Relaxed structures from a DFT study of these cases:
- (cyclopentadienyl)tris(dimethylamido)hafnium adsorbed on a full inhibitor layer of methanesulfonic acid (bound by MeSO3H → CH3SO3* + ½ H2; 5.4 per nm²) on bare Cu(111)
- the reaction HfCp(NMe2)3 → Hf(C5H5)(NMe2)2* + NMe2* (HfCp(NMe2)3 = (cyclopentadienyl)tris(dimethylamido)hafnium) at a full inhibitor layer of methanesulfonic acid (bound by MeSO3H → CH3SO3* + ½ H2; 5.4 per nm²) on bare Cu(111)
- the reaction HfCp(NMe2)3 → C11H22HfN3* + H* (by C-H scission; HfCp(NMe2)3 = (cyclopentadienyl)tris(dimethylamido)hafnium) at a full inhibitor layer of methanesulfonic acid (bound by MeSO3H → CH3SO3* + ½ H2; 5.4 per nm²) on bare Cu(111)
- the reaction [CH3O3S]* + HfCp(NMe2)3 → NMe2* + [CH3O3S]Hf(C5H5)(NMe2)2 (HfCp(NMe2)3 = (cyclopentadienyl)tris(dimethylamido)hafnium) at a full inhibitor layer of methanesulfonic acid (bound by MeSO3H → CH3SO3* + ½ H2; 5.4 per nm²) on bare Cu(111)
- (cyclopentadienyl)tris(dimethylamido)hafnium adsorbed on a full inhibitor layer of methanesulfonic acid (bound by MeSO3H → CH3SO3* + ½ H2; 5.4 per nm²), less one molecule per cell, on bare Cu(111)
- the reaction HfCp(NMe2)3 → C11H22HfN3* + H* (by C-H scission; HfCp(NMe2)3 = (cyclopentadienyl)tris(dimethylamido)hafnium) at a full inhibitor layer of methanesulfonic acid (bound by MeSO3H → CH3SO3* + ½ H2; 5.4 per nm²), less one molecule per cell, on bare Cu(111)
- the reaction [CH3O3S]* + HfCp(NMe2)3 → NMe2* + [CH3O3S]Hf(C5H5)(NMe2)2* (HfCp(NMe2)3 = (cyclopentadienyl)tris(dimethylamido)hafnium) at a full inhibitor layer of methanesulfonic acid (bound by MeSO3H → CH3SO3* + ½ H2; 5.4 per nm²), less one molecule per cell, on bare Cu(111)
- the reaction HfCp(NMe2)3 → Hf(C5H5)(NMe2)2* + NMe2* (HfCp(NMe2)3 = (cyclopentadienyl)tris(dimethylamido)hafnium) at a full inhibitor layer of methanesulfonic acid (bound by MeSO3H → CH3SO3* + ½ H2; 5.4 per nm²), less one molecule per cell, on bare Cu(111)

They can include metastable forms and reference structures, such as a clean host or a free molecule. Learned potentials proposed many of the starting structures, and made any amorphous part.

A slab (C18Cu108H44HfN3O21S7), relaxed in r2SCAN+rVV10 with the first 54 atoms held:
202
Lattice="13.0813 0 0 -6.5407 11.3288 0 0 0 30" pbc="T T F"
Cu 2.907 0 6
Cu 7.267 0 6
Cu 11.628 0 6
Cu 0.727 1.259 6
Cu 5.087 1.259 6
Cu 9.448 1.259 6
Cu -1.454 2.518 6
Cu 2.907 2.518 6
Cu 7.267 2.518 6
Cu 0.727 3.776 6
Cu 5.087 3.776 6
Cu 9.448 3.776 6
Cu -1.454 5.035 6
Cu 2.907 5.035 6
Cu 7.267 5.035 6
Cu -3.634 6.294 6
Cu 0.727 6.294 6
Cu 5.087 6.294 6
Cu -1.454 7.553 6
Cu 2.907 7.553 6
Cu 7.267 7.553 6
Cu -3.634 8.811 6
Cu 0.727 8.811 6
Cu 5.087 8.811 6
Cu -5.814 10.07 6
Cu -1.453 10.07 6
Cu 2.907 10.07 6
Cu 1.454 0 8.056
Cu 5.814 0 8.056
Cu 10.174 0 8.056
Cu -0.727 1.259 8.056
Cu 3.634 1.259 8.056
Cu 7.994 1.259 8.056
Cu 1.454 2.518 8.056
Cu 5.814 2.518 8.056
Cu 10.174 2.518 8.056
Cu -0.727 3.776 8.056
Cu 3.634 3.776 8.056
Cu 7.994 3.776 8.056
Cu -2.907 5.035 8.056
Cu 1.454 5.035 8.056
Cu 5.814 5.035 8.056
Cu -0.727 6.294 8.056
Cu 3.634 6.294 8.056
Cu 7.994 6.294 8.056
Cu -2.907 7.553 8.056
Cu 1.454 7.553 8.056
Cu 5.814 7.553 8.056
Cu -5.087 8.811 8.056
Cu -0.727 8.811 8.056
Cu 3.634 8.811 8.056
Cu -2.907 10.07 8.056
Cu 1.454 10.07 8.056
Cu 5.814 10.07 8.056
Cu 8.711 2.492 10.03
Cu 4.346 0.005 10.092
Cu 6.526 1.239 10.138
Cu 10.901 1.249 10.114
Cu 2.169 1.25 10.116
Cu -0.006 2.502 10.13
Cu 4.362 2.506 10.144
Cu 2.172 3.76 10.105
Cu 6.533 3.767 10.116
Cu 10.9 3.759 10.111
Cu -0.011 5.008 10.137
Cu 4.345 5.017 10.14
Cu 8.715 5.014 10.078
Cu -2.162 6.28 10.102
Cu 2.159 6.264 10.129
Cu 6.529 6.265 10.096
Cu -0.012 7.525 10.101
Cu 4.341 7.514 10.088
Cu -4.358 7.561 10.081
Cu -2.192 8.796 10.087
Cu 2.187 8.784 10.103
Cu 6.528 8.805 10.073
Cu -4.387 10.065 10.104
Cu 0.011 10.074 10.084
Cu 4.323 10.068 10.102
Cu 2.167 11.304 10.144
Cu 6.524 11.307 10.129
Cu 5.063 8.781 12.03
Cu -1.43 10.076 12.035
Cu 0.754 1.205 12.131
Cu 9.418 1.269 12.104
Cu 2.909 2.48 12.147
Cu 7.29 2.499 12.104
Cu 9.419 3.74 12.087
Cu 7.334 5.043 12.143
Cu 0.683 6.286 12.145
Cu 5.107 6.31 12.144
Cu 9.436 6.301 12.051
Cu 2.889 7.512 12.123
Cu 7.281 7.541 12.06
Cu -3.639 8.803 12.127
Cu 0.695 8.812 12.061
Cu -3.628 11.297 12.114
Cu 5.017 11.277 12.137
Cu 5.071 1.233 12.219
Cu 11.621 2.519 12.158
Cu 0.713 3.759 12.159
Cu 5.118 3.752 12.159
Cu -1.535 5.008 12.164
Cu 2.913 5.005 12.163
Cu -1.49 7.603 12.151
Cu 2.868 10.035 12.209
Cu 7.208 10.01 12.163
Cu 0.71 11.301 12.233
H 8.727 2.53 13.061
O 2.184 3.805 13.809
O -3.548 9.789 14.027
O 0.446 6.175 14.149
O 2.916 7.39 14.089
O 0.656 1.132 14.165
O 11.659 2.415 14.239
O 5.213 3.959 14.205
O 5.483 6.397 14.212
O 7.145 9.422 14.218
O 2.782 9.813 14.227
O 5.031 11.317 14.207
O 5.086 1.195 14.331
O 7.439 4.953 14.347
O -1.808 5.226 14.306
O -1.498 7.639 14.262
O 7.373 0.366 14.36
S 12.339 1.17 14.632
S 6.009 5.104 14.674
S -0.917 6.341 14.672
H 8.746 7.16 14.746
H -1.371 9.874 14.834
S 2.758 8.545 14.992
S -4.667 9.497 14.971
S 6.159 0.616 15.142
H 9.683 3.259 15.154
S 2.073 3.865 15.345
H 2.512 1.539 15.354
H 5.081 8.699 15.351
H 8.938 1.593 15.539
C -4.379 7.862 15.58
O 0.687 3.751 15.749
C -0.97 10.391 15.703
H 3.949 2.521 15.766
C 9.122 2.623 15.838
C 2.88 2.4 15.904
O 2.795 4.996 15.879
O 1.62 8.448 15.878
C 4.213 8.563 15.995
H -3.437 7.875 16.123
H -0.13 9.822 16.095
O -4.684 10.376 16.116
H 7.87 7.623 16.241
O 6.453 1.446 16.341
H 8.844 5.056 16.302
C 12.391 1.112 16.383
C 5.847 5.078 16.418
C -0.759 6.381 16.42
H -1.768 10.56 16.427
H 4.246 7.606 16.512
H 4.778 5.122 16.627
H -0.049 7.175 16.645
H 12.929 0.205 16.658
H 11.357 1.088 16.717
H -0.178 2.011 16.717
H 6.272 4.132 16.746
H -0.358 5.413 16.713
H 4.12 9.383 16.705
H 2.143 10.705 16.691
H 6.387 5.922 16.843
H -1.742 6.568 16.85
H 2.617 2.303 16.957
N 8.69 3.06 16.955
C 9.004 4.479 17.213
H 10.05 4.571 17.509
C 2.004 10.874 17.749
H 8.382 4.846 18.026
H 4.233 3.03 18.117
H 0.027 9.932 18.138
H 10.384 0.656 18.369
Hf 7.426 1.656 18.441
C 0.881 10.474 18.507
C 9.431 0.22 18.626
H 3.736 0.61 18.581
H 5.699 3.72 18.836
C 4.922 2.956 18.964
N 5.511 1.631 19.092
H 10.057 3.045 19.16
C 4.491 0.652 19.38
H -1.621 10.985 19.48
N 8.054 3.059 19.843
C 1.065 10.915 19.838
C 8.852 0.24 19.915
H 4.37 3.232 19.874
C 9.46 3.371 20.013
H 9.63 4.45 20.146
H 3.961 0.892 20.314
H 0.371 10.79 20.654
H 9.277 0.695 20.796
H 9.875 2.877 20.907
H 6.317 3.099 21.038
C 7.372 3.355 21.09
H 7.46 4.421 21.349
H 7.81 2.79 21.931

A slab (C18Cu108H44HfN3O21S7), relaxed in r2SCAN+rVV10 with the first 54 atoms held:
202
Lattice="13.0813 0 0 -6.5407 11.3288 0 0 0 30" pbc="T T F"
Cu 2.907 0 6
Cu 7.267 0 6
Cu 11.628 0 6
Cu 0.727 1.259 6
Cu 5.087 1.259 6
Cu 9.448 1.259 6
Cu -1.454 2.518 6
Cu 2.907 2.518 6
Cu 7.267 2.518 6
Cu 0.727 3.776 6
Cu 5.087 3.776 6
Cu 9.448 3.776 6
Cu -1.454 5.035 6
Cu 2.907 5.035 6
Cu 7.267 5.035 6
Cu -3.634 6.294 6
Cu 0.727 6.294 6
Cu 5.087 6.294 6
Cu -1.454 7.553 6
Cu 2.907 7.553 6
Cu 7.267 7.553 6
Cu -3.634 8.811 6
Cu 0.727 8.811 6
Cu 5.087 8.811 6
Cu -5.814 10.07 6
Cu -1.453 10.07 6
Cu 2.907 10.07 6
Cu 1.454 0 8.056
Cu 5.814 0 8.056
Cu 10.174 0 8.056
Cu -0.727 1.259 8.056
Cu 3.634 1.259 8.056
Cu 7.994 1.259 8.056
Cu 1.454 2.518 8.056
Cu 5.814 2.518 8.056
Cu 10.174 2.518 8.056
Cu -0.727 3.776 8.056
Cu 3.634 3.776 8.056
Cu 7.994 3.776 8.056
Cu -2.907 5.035 8.056
Cu 1.454 5.035 8.056
Cu 5.814 5.035 8.056
Cu -0.727 6.294 8.056
Cu 3.634 6.294 8.056
Cu 7.994 6.294 8.056
Cu -2.907 7.553 8.056
Cu 1.454 7.553 8.056
Cu 5.814 7.553 8.056
Cu -5.087 8.811 8.056
Cu -0.727 8.811 8.056
Cu 3.634 8.811 8.056
Cu -2.907 10.07 8.056
Cu 1.454 10.07 8.056
Cu 5.814 10.07 8.056
Cu 8.706 2.496 10.033
Cu 13.063 -0.001 10.087
Cu 6.528 1.237 10.131
Cu 10.894 1.244 10.121
Cu 2.176 1.265 10.094
Cu -0.012 2.507 10.134
Cu 4.364 2.511 10.146
Cu 10.897 3.749 10.129
Cu 2.166 3.767 10.106
Cu 6.533 3.772 10.135
Cu -0.012 5.011 10.135
Cu 4.343 4.993 10.116
Cu 8.707 5.006 10.095
Cu -2.17 6.271 10.104
Cu 2.174 6.272 10.139
Cu 6.557 6.278 10.117
Cu -0.016 7.521 10.096
Cu 4.332 7.527 10.075
Cu 8.702 7.558 10.118
Cu -2.204 8.779 10.096
Cu 2.185 8.779 10.113
Cu 6.528 8.786 10.074
Cu -4.366 10.056 10.072
Cu 0.006 10.063 10.082
Cu 4.329 10.064 10.1
Cu -2.183 11.327 10.065
Cu 2.156 11.304 10.135
Cu 9.434 6.283 12.05
Cu 5.071 8.764 12.042
Cu 7.244 10.05 12.034
Cu -1.463 10.056 12.026
Cu 0.781 1.21 12.113
Cu 9.409 1.261 12.104
Cu 2.911 2.499 12.146
Cu 7.277 2.483 12.113
Cu 9.409 3.73 12.106
Cu 0.72 6.288 12.125
Cu 5.077 6.272 12.05
Cu -1.496 7.587 12.149
Cu 0.699 8.799 12.06
Cu -3.627 11.304 12.051
Cu 5.054 11.255 12.128
Cu 5.053 1.24 12.164
Cu 11.632 2.479 12.189
Cu 0.718 3.76 12.16
Cu 5.125 3.771 12.22
Cu -1.522 4.988 12.171
Cu 2.934 5.014 12.177
Cu 7.288 5.062 12.197
Cu 2.917 7.522 12.193
Cu 7.24 7.555 12.193
Cu -3.651 8.82 12.164
Cu 2.869 10.057 12.17
Cu 0.674 11.289 12.227
H 8.703 2.491 13.071
O 2.234 3.744 13.801
O 0.602 6.232 14.126
O -3.918 9.365 14.139
O 4.689 0.89 14.161
O 0.869 1.038 14.176
O 11.789 2.189 14.227
O -1.405 7.61 14.236
O 3.104 7.611 14.205
O 7.049 8.158 14.18
O 2.832 10.022 14.167
O 5.34 11.086 14.192
O 5.359 3.743 14.299
O 7.454 4.985 14.255
O -1.608 5.189 14.255
O 0.394 11.299 14.303
S -0.531 0.994 14.639
S -0.768 6.338 14.647
H 5.217 6.579 14.618
H 9.768 1.331 14.799
H 9.497 3.737 14.904
H -3.792 6.651 15.013
S -4.938 8.724 15.009
S 2.729 8.802 15.002
S 5.749 0.394 15.062
S 6.298 4.57 15.076
H -1.731 9.587 15.078
S 2.048 3.847 15.332
H 2.597 1.568 15.549
C 5.449 6.029 15.529
C 9.119 1.312 15.672
O 0.655 3.645 15.669
O 1.467 8.7 15.698
H 4.961 9.063 15.727
H 4.005 2.643 15.827
O 2.641 5.058 15.84
C -4.121 7.356 15.775
C -1.465 10.305 15.849
H 8.636 0.376 15.91
C 2.947 2.49 16.006
C 9.617 3.567 15.973
H 4.523 5.74 16.017
O 6.075 1.35 16.118
O -5.41 9.58 16.068
H 10.685 3.468 16.169
H 6.097 6.625 16.166
C 3.996 8.961 16.223
O 6.73 3.937 16.322
H -3.273 7.773 16.314
C -0.52 0.951 16.394
N 8.911 2.345 16.382
C -0.633 6.351 16.394
H -2.352 10.625 16.396
H 9.214 4.412 16.524
H 8.268 6.878 16.465
H -0.706 9.884 16.504
H 0.03 0.056 16.682
H 11.523 0.902 16.719
H -0.045 1.869 16.731
H -0.134 5.423 16.666
H -0.025 7.217 16.65
H -1.634 6.402 16.816
H 3.773 9.848 16.815
H 3.955 8.074 16.854
H 2.734 2.506 17.074
H 1.129 10.562 17.294
H 4.057 4.585 17.845
Hf 7.125 2.371 17.999
H 5.742 5.083 18.098
C 1.056 11.174 18.181
H 10.157 2.963 18.38
H 9.702 0.504 18.505
C 4.927 4.493 18.509
N 5.312 3.099 18.7
H -1.104 11.077 18.678
C 8.673 0.494 18.831
H 10.239 4.667 18.843
C 6.426 0.101 18.922
N 8.301 3.814 18.941
H 3.265 2.769 19.08
C 9.741 3.708 19.057
H 4.299 1.397 19.463
C 4.25 2.482 19.474
H 4.643 4.946 19.471
H 8.284 5.678 19.941
C 6.784 0.901 20.036
C 8.17 1.13 19.984
C 7.843 4.672 20.015
H 6.763 4.774 20.022
H 10.044 3.426 20.08
H 4.264 2.818 20.524
H 8.739 1.721 20.685
H 6.119 1.274 20.798
H 8.144 4.273 21.001

A slab (C7Cu108H21O21S7), relaxed in r2SCAN+rVV10 with the first 54 atoms held:
164
Lattice="13.0813 0 0 -6.5407 11.3288 0 0 0 25" pbc="T T F"
Cu 2.907 0 6
Cu 7.267 0 6
Cu 11.628 0 6
Cu 0.727 1.259 6
Cu 5.087 1.259 6
Cu 9.448 1.259 6
Cu -1.454 2.518 6
Cu 2.907 2.518 6
Cu 7.267 2.518 6
Cu 0.727 3.776 6
Cu 5.087 3.776 6
Cu 9.448 3.776 6
Cu -1.454 5.035 6
Cu 2.907 5.035 6
Cu 7.267 5.035 6
Cu -3.634 6.294 6
Cu 0.727 6.294 6
Cu 5.087 6.294 6
Cu -1.454 7.553 6
Cu 2.907 7.553 6
Cu 7.267 7.553 6
Cu -3.634 8.811 6
Cu 0.727 8.811 6
Cu 5.087 8.811 6
Cu -5.814 10.07 6
Cu -1.453 10.07 6
Cu 2.907 10.07 6
Cu 1.454 0 8.056
Cu 5.814 0 8.056
Cu 10.174 0 8.056
Cu -0.727 1.259 8.056
Cu 3.634 1.259 8.056
Cu 7.994 1.259 8.056
Cu 1.454 2.518 8.056
Cu 5.814 2.518 8.056
Cu 10.174 2.518 8.056
Cu -0.727 3.776 8.056
Cu 3.634 3.776 8.056
Cu 7.994 3.776 8.056
Cu -2.907 5.035 8.056
Cu 1.454 5.035 8.056
Cu 5.814 5.035 8.056
Cu -0.727 6.294 8.056
Cu 3.634 6.294 8.056
Cu 7.994 6.294 8.056
Cu -2.907 7.553 8.056
Cu 1.454 7.553 8.056
Cu 5.814 7.553 8.056
Cu -5.087 8.811 8.056
Cu -0.727 8.811 8.056
Cu 3.634 8.811 8.056
Cu -2.907 10.07 8.056
Cu 1.454 10.07 8.056
Cu 5.814 10.07 8.056
Cu 6.517 1.241 10.1
Cu 10.906 1.243 10.11
Cu 2.168 1.266 10.101
Cu -0.016 2.506 10.144
Cu 4.358 2.511 10.149
Cu 8.709 2.497 10.07
Cu 2.161 3.765 10.107
Cu 6.525 3.782 10.126
Cu 10.902 3.757 10.12
Cu -0.017 5.01 10.137
Cu 4.34 4.997 10.114
Cu 8.702 5.018 10.09
Cu -2.174 6.274 10.104
Cu 2.173 6.272 10.141
Cu 6.559 6.28 10.127
Cu -0.018 7.522 10.104
Cu 4.336 7.524 10.076
Cu 8.708 7.56 10.121
Cu -2.195 8.797 10.119
Cu 2.186 8.781 10.115
Cu 6.531 8.783 10.078
Cu -0.003 10.044 10.065
Cu -4.367 10.057 10.076
Cu 4.337 10.06 10.1
Cu -2.177 11.32 10.089
Cu 2.172 11.294 10.099
Cu 6.525 11.327 10.094
Cu 5.077 8.759 12.047
Cu 7.244 10.048 12.045
Cu 0.753 1.208 12.139
Cu 9.413 1.251 12.083
Cu 7.276 2.48 12.091
Cu 9.404 3.736 12.082
Cu 0.719 6.275 12.129
Cu 5.086 6.272 12.058
Cu 9.43 6.287 12.059
Cu 0.728 8.765 12.06
Cu -1.462 10.056 12.08
Cu 5.052 11.25 12.127
Cu -3.637 11.315 12.058
Cu 0.741 11.315 12.086
Cu 5.059 1.272 12.171
Cu 2.9 2.485 12.151
Cu 11.577 2.49 12.188
Cu 0.696 3.748 12.166
Cu 5.121 3.784 12.204
Cu -1.53 4.986 12.177
Cu 2.923 5.01 12.175
Cu 7.304 5.036 12.208
Cu 2.929 7.511 12.193
Cu 7.245 7.548 12.204
Cu -1.502 7.566 12.153
Cu -3.651 8.825 12.165
Cu 2.888 10.05 12.17
O 2.211 3.722 13.737
O -0.224 10.33 13.725
O 0.578 6.213 14.117
O -3.871 9.41 14.131
O 2.675 10.012 14.147
O 4.952 0.938 14.182
O 0.708 1.108 14.181
O 11.606 2.23 14.219
O 5.257 3.895 14.183
O 7.449 4.967 14.208
O -1.645 5.195 14.237
O -1.41 7.62 14.235
O 3.149 7.629 14.177
O 7.079 8.221 14.158
O 5.21 11.125 14.167
S 12.382 1.049 14.633
S -0.795 6.335 14.639
S 6.042 0.102 14.74
H 5.239 6.613 14.867
H -3.84 6.68 15.045
S -4.913 8.79 14.999
S 2.709 8.795 14.993
O 7.234 0.801 15.109
S 6.3 4.514 15.053
S 2.082 3.824 15.289
H 2.573 1.528 15.489
H 4.032 2.565 15.63
H 4.949 9.171 15.642
O 0.697 3.637 15.657
C 5.554 5.975 15.69
O 1.49 8.587 15.733
O 2.715 5.025 15.759
C -4.112 7.428 15.787
H -2.101 10.103 15.785
C 2.989 2.443 15.904
O -5.396 9.673 16.028
C -1.184 10.586 16.12
O 6.688 3.687 16.155
C 4.005 9.035 16.166
H 4.683 5.66 16.259
H 6.283 6.485 16.314
H -3.229 7.835 16.274
C 12.379 1.002 16.383
C -0.66 6.32 16.384
H -0.436 9.862 16.441
H 8.288 7.005 16.521
H -0.163 5.385 16.636
H 12.917 0.102 16.677
H 11.339 0.98 16.699
H -0.208 1.911 16.718
H -0.049 7.178 16.656
H 3.753 9.919 16.747
H -1.661 6.362 16.805
H 4.024 8.153 16.804
H 5.163 0.002 16.89
H 2.859 2.475 16.986

A slab (C7Cu108H21O21S7), relaxed in r2SCAN+rVV10 with the first 54 atoms held:
164
Lattice="13.0813 0 0 -6.5407 11.3288 0 0 0 25" pbc="T T F"
Cu 2.907 0 6
Cu 7.267 0 6
Cu 11.628 0 6
Cu 0.727 1.259 6
Cu 5.087 1.259 6
Cu 9.448 1.259 6
Cu -1.454 2.518 6
Cu 2.907 2.518 6
Cu 7.267 2.518 6
Cu 0.727 3.776 6
Cu 5.087 3.776 6
Cu 9.448 3.776 6
Cu -1.454 5.035 6
Cu 2.907 5.035 6
Cu 7.267 5.035 6
Cu -3.634 6.294 6
Cu 0.727 6.294 6
Cu 5.087 6.294 6
Cu -1.454 7.553 6
Cu 2.907 7.553 6
Cu 7.267 7.553 6
Cu -3.634 8.811 6
Cu 0.727 8.811 6
Cu 5.087 8.811 6
Cu -5.814 10.07 6
Cu -1.453 10.07 6
Cu 2.907 10.07 6
Cu 1.454 0 8.056
Cu 5.814 0 8.056
Cu 10.174 0 8.056
Cu -0.727 1.259 8.056
Cu 3.634 1.259 8.056
Cu 7.994 1.259 8.056
Cu 1.454 2.518 8.056
Cu 5.814 2.518 8.056
Cu 10.174 2.518 8.056
Cu -0.727 3.776 8.056
Cu 3.634 3.776 8.056
Cu 7.994 3.776 8.056
Cu -2.907 5.035 8.056
Cu 1.454 5.035 8.056
Cu 5.814 5.035 8.056
Cu -0.727 6.294 8.056
Cu 3.634 6.294 8.056
Cu 7.994 6.294 8.056
Cu -2.907 7.553 8.056
Cu 1.454 7.553 8.056
Cu 5.814 7.553 8.056
Cu -5.087 8.811 8.056
Cu -0.727 8.811 8.056
Cu 3.634 8.811 8.056
Cu -2.907 10.07 8.056
Cu 1.454 10.07 8.056
Cu 5.814 10.07 8.056
Cu -0.026 2.513 10.046
Cu 2.155 1.246 10.095
Cu 6.517 1.22 10.113
Cu 10.884 1.255 10.073
Cu 4.348 2.489 10.131
Cu 8.717 2.534 10.093
Cu 2.168 3.77 10.097
Cu 6.522 3.766 10.098
Cu 10.858 3.767 10.114
Cu -0.003 5.037 10.079
Cu 4.345 5.005 10.138
Cu 8.713 5.009 10.09
Cu -2.173 6.274 10.091
Cu 6.546 6.268 10.142
Cu 0.01 7.536 10.095
Cu 4.36 7.518 10.126
Cu 8.717 7.532 10.124
Cu -2.194 8.786 10.089
Cu 2.189 8.803 10.144
Cu 6.553 8.779 10.127
Cu 4.353 10.05 10.106
Cu -4.37 10.053 10.136
Cu 0.003 10.053 10.095
Cu -2.213 11.326 10.111
Cu 2.163 11.317 10.118
Cu 6.533 11.288 10.088
Cu 2.188 6.274 10.15
Cu 7.284 2.457 12.047
Cu 9.499 6.186 12.048
Cu -1.481 10.071 12.047
Cu 11.601 0.053 12.103
Cu 0.647 1.294 12.067
Cu 9.447 1.311 12.074
Cu 2.849 2.51 12.119
Cu 11.59 2.506 12.124
Cu 0.662 3.739 12.076
Cu 7.349 4.924 12.115
Cu -1.445 4.959 12.104
Cu 0.71 6.231 12.136
Cu 5.079 6.232 12.141
Cu -1.463 7.519 12.099
Cu -3.619 8.847 12.148
Cu 0.703 8.798 12.121
Cu 5.109 8.802 12.086
Cu 2.864 0.034 12.161
Cu 5.072 1.212 12.198
Cu 5.083 3.668 12.155
Cu 2.88 4.985 12.198
Cu 2.876 7.533 12.172
Cu 7.282 7.507 12.174
Cu 2.912 10.131 12.177
Cu 7.232 10.093 12.168
Cu 0.741 11.31 12.184
O -0.763 8.155 13.902
O -3.435 6.214 14.014
O 2.414 0.571 14.127
Cu -0.013 2.577 14.051
O 2.671 4.2 14.069
O 5.23 5.962 14.129
O 0.686 6.256 14.122
O 5.145 8.727 14.078
O 0.479 10.77 14.133
O 5.069 0.881 14.198
O 7.361 4.705 14.175
O 7.537 7.431 14.244
O 2.909 7.782 14.209
O -3.448 8.653 14.221
O -5.868 10.214 14.224
O 5.267 3.531 14.329
O 3.217 10.202 14.321
S 5.957 4.786 14.625
S -4.118 7.392 14.583
S 3.794 8.882 14.623
S 1.305 0.001 14.923
S -0.233 7.135 14.877
S 6.083 0.186 15.014
H 7.491 2.091 14.994
O 0.345 1.02 15.366
O 0.734 3.775 15.476
S 2.157 4.167 15.465
H 1.181 8.883 15.541
H 3.107 1.999 15.571
O -1.237 6.421 15.613
C 7.092 1.432 15.766
C 0.68 8.07 16.054
H -3.659 10.075 16.104
O -1.023 10.723 16.076
O 2.461 5.346 16.244
H 7.899 0.921 16.289
C 3.022 2.835 16.258
C -4.011 7.197 16.329
C 5.989 5.039 16.368
C 4.003 8.77 16.368
C -4.5 10.699 16.396
H 6.466 1.985 16.461
H 4.015 3.177 16.528
H 6.495 5.989 16.526
H 8.836 6.156 16.543
H 1.368 7.37 16.525
H -2.986 7.405 16.623
H 4.291 7.743 16.587
H 4.786 9.477 16.638
H 4.954 5.105 16.704
H 8.356 7.872 16.793
H -0.051 8.471 16.752
H 6.529 4.227 16.851
H 3.068 9.02 16.86
H -5.263 10.148 16.942
H 2.388 0.218 16.981
H 2.446 2.587 17.148
